Relaxed structures: CoSi on ZnS(001)

The contact is strained to fit the semiconductor's face, in one or more orientations, and the learned potential PET-MAD chose the terminations. DFT then relaxed each cell, with the semiconductor's middle held.

A periodic cell with two interfaces (Co57S45Si56Zn40), relaxed in r2SCAN:
198
Lattice="3.8099 7.6198 0 -7.6198 3.8099 0 0.5823 -1.9273 39.8998" pbc="T T T"
S -3.81 1.905 0.673
S 0 1.905 0.673
S -3.81 5.715 0.673
S 0 5.715 0.673
S -3.81 9.525 0.673
Zn -1.905 1.905 2.021
Zn -5.715 5.715 2.021
Zn -1.905 5.715 2.021
Zn 1.905 5.715 2.021
Zn -1.905 9.525 2.021
S -5.715 3.81 3.368
S -1.905 3.81 3.368
S 1.905 3.81 3.368
S -1.905 7.62 3.368
S 1.905 7.62 3.368
Zn 0 0 4.715
Zn -3.81 3.81 4.715
Zn 0 3.81 4.715
Zn -3.81 7.62 4.715
Zn 0 7.62 4.715
S -3.791 1.907 6.04
S -0.008 1.897 6.044
S -0.001 5.715 6.036
S -3.805 5.715 6.091
S -3.832 9.523 6.083
Zn -1.898 1.882 7.4
Zn -5.746 5.699 7.409
Zn -1.867 5.72 7.418
Zn 1.854 5.706 7.428
Zn -1.881 9.546 7.37
S -1.847 3.784 8.742
S -1.811 7.656 8.722
S -5.717 3.792 8.753
S 1.798 3.79 8.754
S 1.875 7.62 8.781
Zn -3.795 7.632 9.897
Zn -3.751 3.946 10.029
Zn -0.022 -0.249 10.097
Zn -0.045 3.647 10.233
Zn 0.02 7.739 10.207
S -3.852 5.861 11.272
S -3.964 9.308 11.39
S 0.07 1.559 11.487
S -3.834 2.194 11.51
S -0.176 5.722 11.451
Si -3.111 6.75 13.173
Si -4.994 3.043 13.319
Si -1.14 1.21 13.376
Si 0.8 5.006 13.368
Co -0.847 6.618 13.438
Co -4.582 8.62 13.4
Co -2.722 2.8 13.452
Co -6.501 4.783 13.456
Si -1.694 4.67 14.183
Si -5.423 6.621 14.17
Si 0.227 8.472 14.206
Si -3.533 10.437 14.166
Co -2.074 8.7 14.344
Co -0.135 3.054 14.374
Co -3.98 4.893 14.398
Co 1.763 6.849 14.372
Co -0.342 0.715 15.629
Si -1.912 2.438 15.631
Co -4.165 2.586 15.624
Co 1.603 4.521 15.612
Si -0.006 6.227 15.62
Co -2.247 6.395 15.63
Si -3.791 8.132 15.629
Si -5.72 4.338 15.652
Si 0.621 2.659 16.497
Si -3.203 4.545 16.506
Si 2.526 6.464 16.502
Si -1.305 8.349 16.49
Co -0.861 4.356 16.565
Co -4.678 6.261 16.566
Co 1.039 8.16 16.551
Co -2.775 10.061 16.553
Si -1.05 1.1 17.913
Co -2.616 2.822 17.86
Si -4.862 2.999 17.906
Co -6.425 4.735 17.861
Si 0.86 4.91 17.913
Co -0.707 6.637 17.858
Si -2.953 6.809 17.909
Co -4.514 8.545 17.856
Si -1.642 4.68 18.743
Si -5.451 6.59 18.745
Si 0.262 8.49 18.742
Si -3.546 10.398 18.744
Co -0.152 2.99 18.803
Co -3.964 4.89 18.802
Co 1.753 6.799 18.802
Co -2.059 8.701 18.799
Co -0.32 0.688 20.106
Co -4.132 2.591 20.103
Co 1.588 4.499 20.108
Co -2.225 6.401 20.103
Si -1.883 2.422 20.154
Si -5.692 4.327 20.155
Si 0.024 6.233 20.155
Si -3.785 8.138 20.155
Co -2.783 0.531 21.046
Co -6.591 2.435 21.044
Si 0.611 2.643 20.99
Co -0.877 4.34 21.043
Si -3.2 4.545 20.99
Co -4.683 6.245 21.043
Si 2.515 6.455 20.994
Si -1.295 8.357 20.99
Co 1.192 0.922 22.349
Co -0.71 6.638 22.349
Si -1.057 1.097 22.403
Co -2.62 2.825 22.351
Si -4.867 3 22.404
Co 3.1 4.731 22.351
Si 0.852 4.909 22.399
Si -2.958 6.813 22.402
Si 0.261 -1.034 23.24
Si -3.549 0.873 23.244
Si 2.17 2.772 23.232
Si -1.642 4.676 23.228
Co -0.155 2.986 23.285
Co -3.964 4.887 23.29
Co 1.753 6.801 23.292
Co -2.059 8.707 23.289
Co -0.327 0.679 24.595
Co -4.145 2.586 24.607
Co 1.584 4.485 24.586
Si 0.022 6.233 24.64
Co -2.232 6.378 24.584
Si -1.888 2.413 24.657
Si -5.698 4.317 24.654
Si -3.783 8.135 24.655
Co -2.81 0.555 25.541
Si 0.609 2.644 25.49
Co -0.877 4.324 25.518
Si -3.202 4.539 25.503
Co -4.662 6.226 25.522
Si 2.495 6.498 25.528
Si -1.341 8.386 25.507
Co -6.619 2.449 25.558
Co -0.771 6.648 26.748
Co 1.16 0.928 26.781
Co -2.647 2.803 26.812
Co 3.089 4.741 26.786
Si 0.885 4.926 26.882
Si -1.068 1.133 27.025
Si -4.931 2.998 27.02
Si -3.003 6.804 27.053
Si 2.148 2.777 27.672
Si -1.728 4.756 27.705
Co 1.646 6.886 27.686
Co -2.224 8.766 27.746
Si -3.742 0.922 27.789
Co -0.105 3.113 27.784
Co -3.983 4.883 27.783
Si 0.129 -0.917 27.969
Co 0.045 5.378 28.879
S -3.398 3.9 29.749
S -2.977 7.812 29.68
S 0.678 7.334 29.751
S 0.498 0.067 29.908
S 0.499 3.571 29.896
Zn 2.672 3.811 30.962
Zn -5.191 3.775 31.146
Zn -1.516 3.822 31.11
Zn -1.322 7.59 31.183
Zn -1.31 -0.054 31.26
S -5.124 5.742 32.44
S -5.104 1.882 32.51
S -1.378 1.907 32.494
S 2.481 5.617 32.488
S -1.325 5.689 32.507
Zn 0.586 1.904 33.801
Zn -3.257 5.695 33.833
Zn 0.587 5.677 33.845
Zn -3.224 9.495 33.834
Zn -3.233 1.883 33.873
S 0.582 -0.022 35.185
S -3.228 3.787 35.185
S 0.582 3.787 35.185
S -3.228 7.597 35.185
S 0.582 7.597 35.185
Zn -1.323 -0.022 36.532
Zn -5.133 3.787 36.532
Zn -1.323 3.787 36.532
Zn 2.487 3.787 36.532
Zn -1.323 7.597 36.532
S -5.133 1.883 37.879
S -1.323 1.883 37.879
S -5.133 5.692 37.879
S -1.323 5.692 37.879
S 2.487 5.692 37.879
Zn -3.228 1.883 39.226
Zn 0.582 1.883 39.226
Zn -3.228 5.692 39.226
Zn 0.582 5.692 39.226
Zn -3.228 9.502 39.226

A periodic cell with two interfaces (Co56S45Si56Zn40), relaxed in r2SCAN:
197
Lattice="3.8099 7.6198 0 -7.6198 3.8099 0 -0.6805 0.8945 39.7873" pbc="T T T"
S 0 1.905 0.673
S -3.81 5.715 0.673
S 0 5.715 0.673
S -3.81 9.525 0.673
S 0 9.525 0.673
Zn -1.905 1.905 2.02
Zn -5.715 5.715 2.02
Zn -1.905 5.715 2.02
Zn 1.905 5.715 2.02
Zn -1.905 9.525 2.02
S -5.715 3.81 3.368
S -1.905 3.81 3.368
S -5.715 7.62 3.368
S -1.905 7.62 3.368
S 1.905 7.62 3.368
Zn -3.81 3.81 4.715
Zn 0 3.81 4.715
Zn -3.81 7.62 4.715
Zn 0 7.62 4.715
Zn -3.81 11.43 4.715
S 0.018 1.914 6.031
S -3.814 9.518 6.035
S 0.009 9.527 6.04
S -3.794 5.718 6.067
S -0.002 5.716 6.067
Zn -1.882 1.941 7.372
Zn 1.921 5.712 7.414
Zn -5.714 5.776 7.415
Zn -1.906 9.477 7.379
Zn -1.898 5.708 7.461
S -5.769 3.799 8.633
S 1.924 7.666 8.699
S -1.873 3.773 8.784
S -1.889 7.63 8.783
S -5.7 7.662 8.787
Zn -3.921 3.807 9.987
Zn 0.09 7.64 10.085
Zn -3.818 11.484 10.069
Zn -0.011 3.894 10.214
Zn -3.785 7.586 10.215
S -3.568 5.575 11.317
S -6.867 5.754 11.302
S -0.244 9.526 11.36
S -4.075 9.609 11.403
S 0.031 5.86 11.572
Si -1.4 6.545 13.181
Si -3.206 2.715 13.285
Co 0.794 3.027 13.331
Si -7.063 4.599 13.315
Co -3.066 4.976 13.328
Co 2.748 6.833 13.303
Si -5.1 8.348 13.303
Co -1.098 8.779 13.35
Co 0.599 5.575 14.038
Si -1.108 4.064 14.064
Si -4.887 5.994 14.131
Si 0.863 7.898 14.113
Si -2.95 9.794 14.115
Co -1.299 1.773 14.265
Co -5.117 3.682 14.288
Co -3.196 7.492 14.293
Co -2.8 3.535 15.528
Si 1.163 3.869 15.514
Co -6.616 5.414 15.536
Co -0.875 7.306 15.487
Si 3.09 7.637 15.537
Co -4.718 9.203 15.51
Si -0.709 9.554 15.549
Si -2.612 5.761 15.563
Si -0.946 2.55 16.395
Si -4.755 4.457 16.417
Co -0.724 4.871 16.441
Si 0.97 6.337 16.352
Si -2.84 8.268 16.41
Co -4.556 6.791 16.459
Co 1.167 8.674 16.458
Co -2.645 10.589 16.463
Co 0.782 3.135 17.746
Si -3.204 2.788 17.811
Si -7.017 4.694 17.813
Co -3.027 5.043 17.765
Si -1.29 6.598 17.797
Co 2.683 6.933 17.755
Si -5.108 8.507 17.807
Co -1.119 8.844 17.764
Si -1.073 4.105 18.634
Si -4.886 6.011 18.642
Si 0.834 7.906 18.637
Si -2.978 9.818 18.645
Co -1.285 1.783 18.694
Co -5.095 3.689 18.703
Co 0.619 5.591 18.694
Co -3.186 7.497 18.696
Co -2.792 3.523 20.002
Si 1.187 3.866 20.049
Co -6.606 5.429 20.003
Co -0.889 7.33 20.001
Co -4.701 9.236 20
Si -2.621 5.771 20.05
Si 3.092 7.675 20.051
Si -0.715 9.579 20.051
Si -0.937 2.547 20.886
Si -4.75 4.454 20.886
Co -0.728 4.871 20.938
Si 0.968 6.356 20.887
Co -4.54 6.777 20.94
Si -2.845 8.263 20.885
Co 1.176 8.677 20.938
Co -2.635 10.584 20.94
Co 0.791 3.13 22.245
Co -3.026 5.034 22.244
Co -1.123 8.844 22.245
Si -3.199 2.785 22.29
Si -7.009 4.691 22.301
Si -1.298 6.596 22.293
Co 2.691 6.939 22.251
Si -5.109 8.506 22.302
Si -1.06 4.106 23.122
Si -4.883 6.005 23.131
Si 0.839 7.913 23.13
Si -2.985 9.818 23.134
Co -1.276 1.788 23.177
Co -5.094 3.686 23.182
Co 0.624 5.602 23.192
Co -3.196 7.499 23.18
Co -2.767 3.516 24.479
Si 1.198 3.865 24.542
Co -6.58 5.414 24.506
Si -2.626 5.759 24.534
Co -0.895 7.325 24.482
Co -4.719 9.251 24.514
Si -0.7 9.578 24.517
Si 3.092 7.684 24.559
Si -0.934 2.513 25.402
Si -4.733 4.414 25.399
Co -0.718 4.849 25.416
Si 0.934 6.394 25.447
Co -4.55 6.746 25.449
Si -2.894 8.247 25.363
Co 1.184 8.678 25.387
Co -2.639 10.583 25.432
Co -1.166 8.808 26.644
Co -2.99 4.987 26.703
Si -1.354 6.585 26.735
Co -6.81 6.912 26.687
Si -3.164 2.712 26.821
Co 2.669 6.95 26.784
Si -5.184 8.5 26.849
Si -6.932 4.677 26.915
Si -3.038 9.755 27.546
Si -1.099 4.006 27.606
Co -3.277 7.521 27.629
Co -1.228 1.725 27.694
Co -5.093 3.572 27.659
Co 0.478 5.629 27.723
Si -4.876 5.843 27.682
Si -0.432 8.145 28.565
S 1.703 7.56 28.655
S -0.821 2.841 29.635
S -4.427 6.969 29.643
S -0.682 10.229 29.691
S -0.749 6.366 29.811
Zn -6.439 6.741 30.779
Zn -2.601 2.827 31.033
Zn -2.713 6.488 31.048
Zn 1.139 6.685 31.063
Zn -2.18 10.379 31.344
S 1.254 4.727 32.326
S -6.405 4.782 32.276
S -2.617 4.67 32.443
S -2.597 8.442 32.419
S 1.241 8.54 32.406
Zn -0.649 0.896 33.726
Zn -4.54 4.717 33.741
Zn -0.652 4.708 33.716
Zn -4.517 8.514 33.744
Zn -0.664 8.5 33.757
S -4.49 2.799 35.073
S -0.68 2.799 35.073
S -4.49 6.609 35.073
S -0.68 6.609 35.073
S -4.49 10.419 35.073
Zn -2.585 2.799 36.42
Zn -6.395 6.609 36.42
Zn -2.585 6.609 36.42
Zn 1.224 6.609 36.42
Zn -2.585 10.419 36.42
S -6.395 4.704 37.767
S -2.585 4.704 37.767
S 1.224 4.704 37.767
S -2.585 8.514 37.767
S 1.224 8.514 37.767
Zn -0.68 0.895 39.114
Zn -4.49 4.704 39.114
Zn -0.68 4.704 39.114
Zn -4.49 8.514 39.114
Zn -0.68 8.514 39.114

A periodic cell with two interfaces (Co51S54Si48Zn48), relaxed in r2SCAN:
201
Lattice="7.6198 0 0 0 11.4297 0 -3.1075 2.2277 36.2993" pbc="T T T"
S 0 1.905 0.673
S 3.81 1.905 0.673
S 0 5.715 0.673
S 3.81 5.715 0.673
S 0 9.525 0.673
S 3.81 9.525 0.673
Zn 1.905 1.905 2.021
Zn 5.715 1.905 2.021
Zn 1.905 5.715 2.021
Zn 5.715 5.715 2.021
Zn 1.905 9.525 2.021
Zn 5.715 9.525 2.021
S 1.905 3.81 3.368
S 5.715 3.81 3.368
S 1.905 7.62 3.368
S 5.715 7.62 3.368
S 1.905 11.43 3.368
S 5.715 11.43 3.368
Zn 0 3.81 4.715
Zn 3.81 3.81 4.715
Zn 0 7.62 4.715
Zn 3.81 7.62 4.715
Zn 0 11.43 4.715
Zn 3.81 11.43 4.715
S 0 9.518 6.048
S 3.822 9.521 6.045
S -0.043 1.915 6.062
S 3.794 1.915 6.09
S 0.007 5.705 6.061
S 3.827 5.704 6.074
Zn 1.856 1.951 7.405
Zn 1.907 5.676 7.416
Zn 5.734 5.685 7.43
Zn 1.915 9.505 7.373
Zn 5.717 9.49 7.397
Zn 5.702 1.934 7.464
S 2.052 7.604 8.701
S 1.772 11.431 8.684
S 5.635 11.391 8.734
S 1.812 3.806 8.825
S 5.877 7.6 8.764
S 5.681 3.831 8.865
Zn 3.667 11.421 10
Zn 3.959 7.481 10.06
Zn 0.197 7.59 10.101
Zn -0.077 11.294 10.104
Zn 3.718 3.778 10.191
Zn -0.044 3.985 10.316
S 3.876 9.489 11.243
S -0.803 1.753 11.337
S 3.32 1.821 11.418
S 3.962 5.673 11.533
S 0.421 9.476 11.479
S 0.401 5.896 11.593
Co 5.009 1.714 12.771
Co 2.255 9.351 12.767
Co 2.307 6.155 12.926
Co -0.115 2.636 13.104
Co 4.818 10.089 13.098
Co 2.523 1.97 13.506
Si 1.532 4.127 13.613
Co 4.815 5.788 13.596
Co -0.167 9.557 13.564
Si -1.11 11.662 13.637
Si 3.96 7.962 13.657
Si -0.945 7.04 14.008
Si 1.64 11.095 14.011
Si 4.275 3.439 14.053
Si -0.929 4.381 14.396
Si 1.479 7.936 14.35
Si 4.117 11.832 14.439
Si 0.714 2.039 15.084
Co 6.03 2.038 15.081
Co 0.846 5.801 15.074
Si 3.142 5.811 15.097
Si 5.718 9.597 15.104
Co 3.4 9.651 15.107
Co 2.422 3.507 15.735
Co -0.147 11.136 15.715
Co 4.88 7.31 15.757
Co 4.896 4.52 15.947
Co -0.224 8.287 15.922
Co 2.375 12.133 15.93
Si 4.195 2.268 16.549
Co 2.324 7.604 16.534
Si 1.597 9.878 16.545
Co -0.16 3.812 16.586
Si -0.946 6.079 16.573
Co 4.91 11.408 16.576
Si -0.926 1.398 17.147
Si 1.6 5.206 17.157
Si 4.111 9.022 17.162
Si 1.596 2.365 17.529
Si 4.101 6.178 17.534
Si -0.96 9.986 17.532
Co 3.455 3.939 18.068
Si 5.755 3.946 18.088
Si 0.641 7.751 18.087
Co 5.968 7.762 18.083
Co 0.905 11.544 18.08
Si 3.198 11.557 18.095
Co 4.923 1.61 18.738
Co -0.158 5.463 18.745
Co 2.346 9.23 18.751
Co -0.198 2.561 18.968
Co 2.327 6.398 18.964
Co 4.871 10.196 18.986
Co 2.374 1.893 19.604
Si 1.609 4.172 19.604
Co 4.912 5.712 19.589
Si 4.123 7.982 19.6
Co -0.203 9.48 19.645
Si -0.931 11.773 19.609
Si 4.163 3.293 20.129
Si -0.928 7.138 20.196
Si 1.583 10.907 20.18
Si -0.919 4.258 20.51
Si 1.542 8.07 20.572
Si 4.13 11.872 20.553
Co -1.626 1.992 21.119
Co 0.905 5.844 21.118
Si 3.189 5.832 21.119
Co 3.417 9.647 21.131
Si 0.675 2.04 21.155
Si 5.717 9.638 21.193
Co 2.434 3.569 21.74
Co 4.9 7.311 21.701
Co -0.171 11.162 21.768
Co 4.913 4.47 21.895
Co 2.331 12.1 21.96
Co -0.227 8.305 22.126
Co -0.075 3.771 22.532
Si 4.147 2.263 22.557
Si -0.988 6.042 22.641
Co 2.263 7.568 22.689
Si 1.551 9.853 22.7
Co 4.901 11.452 22.699
Si 3.999 8.897 23.189
Si 1.695 5.248 23.303
Si -0.979 12.801 23.277
Si 1.802 2.439 23.644
Si 4.078 6.192 23.579
Si -0.926 10.02 23.662
Si -1.775 3.753 23.963
Co 3.596 4.019 24.015
Co -1.87 7.684 24.106
Si 3.177 11.479 24.105
Co 0.932 11.589 24.07
Si 0.57 7.381 24.278
Co -0.13 5.242 24.6
Co 4.653 1.839 24.756
Co 0.043 2.508 24.945
Co 4.832 9.958 24.905
S 4.185 3.62 26.12
S 4.908 8.132 26.116
S 0.945 8.358 26.2
S 0.635 12.114 26.165
S 4.511 11.659 26.266
S 0.495 4.167 26.357
Zn 2.875 7.907 27.362
Zn -1.49 4.125 27.516
Zn 2.429 4.026 27.605
Zn -0.914 7.987 27.551
Zn -1.149 11.733 27.588
Zn 2.523 11.783 27.557
S 2.652 6.032 28.796
S 2.679 9.814 28.829
S -1.306 2.234 28.903
S -1.218 6.054 28.851
S -1.12 9.862 28.937
S 2.526 2.184 28.986
Zn 0.72 6.035 30.191
Zn 4.514 6.048 30.227
Zn 0.803 9.844 30.24
Zn 4.547 9.853 30.227
Zn 0.595 2.229 30.264
Zn 4.454 2.221 30.275
S 0.702 4.133 31.585
S 4.512 4.133 31.585
S 0.702 7.942 31.585
S 4.512 7.942 31.585
S 0.702 11.752 31.585
S 4.512 11.752 31.585
Zn -1.203 4.133 32.932
Zn 2.607 4.133 32.932
Zn -1.203 7.942 32.932
Zn 2.607 7.942 32.932
Zn -1.203 11.752 32.932
Zn 2.607 11.752 32.932
S -1.203 2.228 34.279
S 2.607 2.228 34.279
S -1.203 6.038 34.279
S 2.607 6.038 34.279
S -1.203 9.847 34.279
S 2.607 9.847 34.279
Zn 0.702 2.228 35.626
Zn 4.512 2.228 35.626
Zn 0.702 6.038 35.626
Zn 4.512 6.038 35.626
Zn 0.702 9.847 35.626
Zn 4.512 9.847 35.626

A periodic cell with two interfaces (Co59S54Si54Zn48), relaxed in r2SCAN:
215
Lattice="7.6198 0 0 0 11.4297 0 -3.4883 4.1163 37.6956" pbc="T T T"
S 0 1.905 0.673
S 3.81 1.905 0.673
S 0 5.715 0.673
S 3.81 5.715 0.673
S 0 9.525 0.673
S 3.81 9.525 0.673
Zn 1.905 1.905 2.021
Zn 5.715 1.905 2.021
Zn 1.905 5.715 2.021
Zn 5.715 5.715 2.021
Zn 1.905 9.525 2.021
Zn 5.715 9.525 2.021
S 1.905 3.81 3.368
S 5.715 3.81 3.368
S 1.905 7.62 3.368
S 5.715 7.62 3.368
S 1.905 11.43 3.368
S 5.715 11.43 3.368
Zn 0 3.81 4.715
Zn 3.81 3.81 4.715
Zn 0 7.62 4.715
Zn 3.81 7.62 4.715
Zn 0 11.43 4.715
Zn 3.81 11.43 4.715
S 3.833 5.709 6.045
S 0.018 1.9 6.079
S 3.816 1.902 6.063
S 0.021 5.716 6.054
S -0.027 9.53 6.072
S 3.789 9.533 6.051
Zn 1.93 1.897 7.446
Zn 5.715 1.881 7.42
Zn 1.932 5.695 7.392
Zn 5.732 5.719 7.393
Zn 1.89 9.553 7.409
Zn 5.68 9.554 7.419
S 5.914 3.809 8.728
S 1.948 7.615 8.699
S 5.62 7.629 8.742
S 2.097 3.824 8.772
S 1.805 11.423 8.802
S 5.545 11.43 8.811
Zn -0.029 7.483 9.894
Zn 0.189 3.76 10.138
Zn 4.077 3.935 10.119
Zn -0.134 11.428 10.126
Zn 3.749 7.608 10.32
Zn 3.665 11.281 10.319
S 0.597 5.752 11.317
S 3.621 1.988 11.411
S -1.034 9.492 11.424
S 0.034 1.888 11.49
S 4.678 5.8 11.498
S 2.787 9.398 11.475
Co 4.612 9.82 12.574
Co 1.839 2.092 12.697
Co -1.016 5.931 12.738
Si 5.047 11.899 12.914
Si 2.381 4.185 13.027
Si -0.126 8.042 12.957
Co 1.52 6.333 13.362
Co 4.206 2.543 13.479
Co 1.804 9.157 13.54
Co -0.765 10.223 13.496
Co -0.766 1.636 13.553
Co 4.149 5.438 13.584
Si 5.931 3.948 14.084
Si 3.409 7.662 14.104
Si 0.953 11.552 14.09
Co 3.209 11.571 14.329
Co 0.579 3.983 14.371
Co 5.672 7.837 14.361
Si 4.994 10.025 14.831
Si 2.418 2.357 14.886
Si -0.181 6.172 14.86
Si 2.41 5.311 15.238
Si -0.036 9.081 15.242
Si 5.034 12.888 15.242
Co 4.224 3.87 15.727
Co 1.705 7.617 15.729
Si 2.479 9.906 15.741
Co -0.792 11.495 15.736
Si -0.085 2.311 15.764
Si 4.97 6.129 15.753
Co -0.846 4.522 16.421
Co 4.256 8.341 16.415
Co 1.747 12.119 16.404
Co 1.678 3.598 16.67
Co -0.862 7.415 16.666
Co 4.252 11.203 16.663
Si 3.408 2.091 17.288
Co 5.707 2.083 17.298
Si 0.842 5.899 17.29
Co 3.151 5.898 17.3
Co 0.64 9.708 17.294
Si 5.952 9.71 17.285
Si 4.993 4.324 17.847
Si 2.467 8.13 17.842
Si -0.048 11.937 17.85
Si -0.083 3.358 18.236
Si 4.989 7.184 18.243
Si 2.478 10.976 18.238
Si 2.452 4.221 18.812
Co -0.865 5.758 18.798
Si -0.084 8.036 18.814
Co 4.241 9.559 18.816
Si 5.013 11.833 18.814
Co 1.702 13.359 18.8
Co 4.267 2.627 19.437
Co 1.711 6.447 19.436
Co -0.809 10.256 19.44
Co 4.214 5.505 19.669
Co 1.697 9.298 19.662
Co -0.842 13.105 19.661
Si -1.68 3.999 20.288
Co 0.622 3.99 20.317
Si 3.404 7.807 20.313
Co 5.689 7.821 20.34
Si 0.881 11.611 20.31
Co 3.186 11.594 20.336
Si 2.482 2.408 20.885
Si -0.085 6.239 20.875
Si 5.03 10.036 20.915
Si 2.447 5.279 21.267
Si -0.083 9.091 21.263
Si 5.007 12.875 21.271
Co 4.221 3.847 21.802
Co 1.688 7.637 21.813
Si 2.479 9.931 21.828
Co -0.828 11.486 21.838
Si -0.072 13.748 21.815
Si 4.965 6.162 21.852
Co -0.843 4.553 22.414
Co 1.764 12.142 22.456
Co 4.247 8.372 22.55
Co 1.696 3.591 22.685
Co -0.873 7.421 22.683
Co 4.276 11.174 22.749
Si 0.827 5.884 23.318
Co 0.662 9.701 23.301
Si 3.428 13.52 23.341
Co 3.09 5.915 23.393
Si -1.662 9.713 23.445
Co -1.914 13.528 23.368
Si 4.951 4.365 23.832
Si 2.399 8.117 23.89
Si 0.006 11.922 23.906
Si -0.029 3.4 24.217
Si 2.503 10.98 24.316
Si 5.018 7.267 24.425
Co -0.913 5.761 24.734
Co 1.754 13.401 24.803
Si -0.085 8.034 24.858
Si 5.14 11.845 24.928
Si 2.433 4.197 25.004
Co 4.264 9.494 25.183
Co -0.685 10.318 25.418
Co 1.559 6.397 25.533
Co 4.292 14.045 25.511
Co 4.176 5.516 25.645
Co -0.714 13.177 25.629
Co 1.702 9.249 25.66
Si -1.735 4.05 26.044
Si 3.337 7.648 26.23
Si 0.993 11.752 26.335
Co 0.392 3.991 26.403
Co 3.259 11.656 26.371
S 4.155 9.934 27.433
S 0.609 5.863 27.512
S 0.322 9.922 27.556
S 3.898 13.4 27.579
S 0.148 13.623 27.683
S 4.217 6.268 27.759
Zn -1.322 6.145 28.829
Zn 2.281 9.804 28.889
Zn -1.626 9.892 28.891
Zn -1.827 13.571 28.952
Zn 2.136 13.643 28.984
Zn 2.31 5.941 29.05
S -1.609 4.161 30.187
S 2.251 7.933 30.288
S -1.522 7.982 30.257
S -1.626 11.72 30.327
S 2.199 11.697 30.29
S 2.214 4.066 30.364
Zn 0.251 4.111 31.625
Zn 4.171 4.122 31.634
Zn 0.353 7.941 31.643
Zn 4.174 7.926 31.619
Zn 0.305 11.729 31.642
Zn 4.084 11.731 31.655
S 0.322 6.021 32.981
S 4.132 6.021 32.981
S 0.322 9.831 32.981
S 4.132 9.831 32.981
S 0.322 13.641 32.981
S 4.132 13.641 32.981
Zn -1.583 6.021 34.328
Zn 2.227 6.021 34.328
Zn -1.583 9.831 34.328
Zn 2.227 9.831 34.328
Zn -1.583 13.641 34.328
Zn 2.227 13.641 34.328
S -1.583 4.116 35.675
S 2.227 4.116 35.675
S -1.583 7.926 35.675
S 2.227 7.926 35.675
S -1.583 11.736 35.675
S 2.227 11.736 35.675
Zn 0.322 4.116 37.022
Zn 4.131 4.116 37.022
Zn 0.322 7.926 37.022
Zn 4.131 7.926 37.022
Zn 0.322 11.736 37.022
Zn 4.131 11.736 37.022
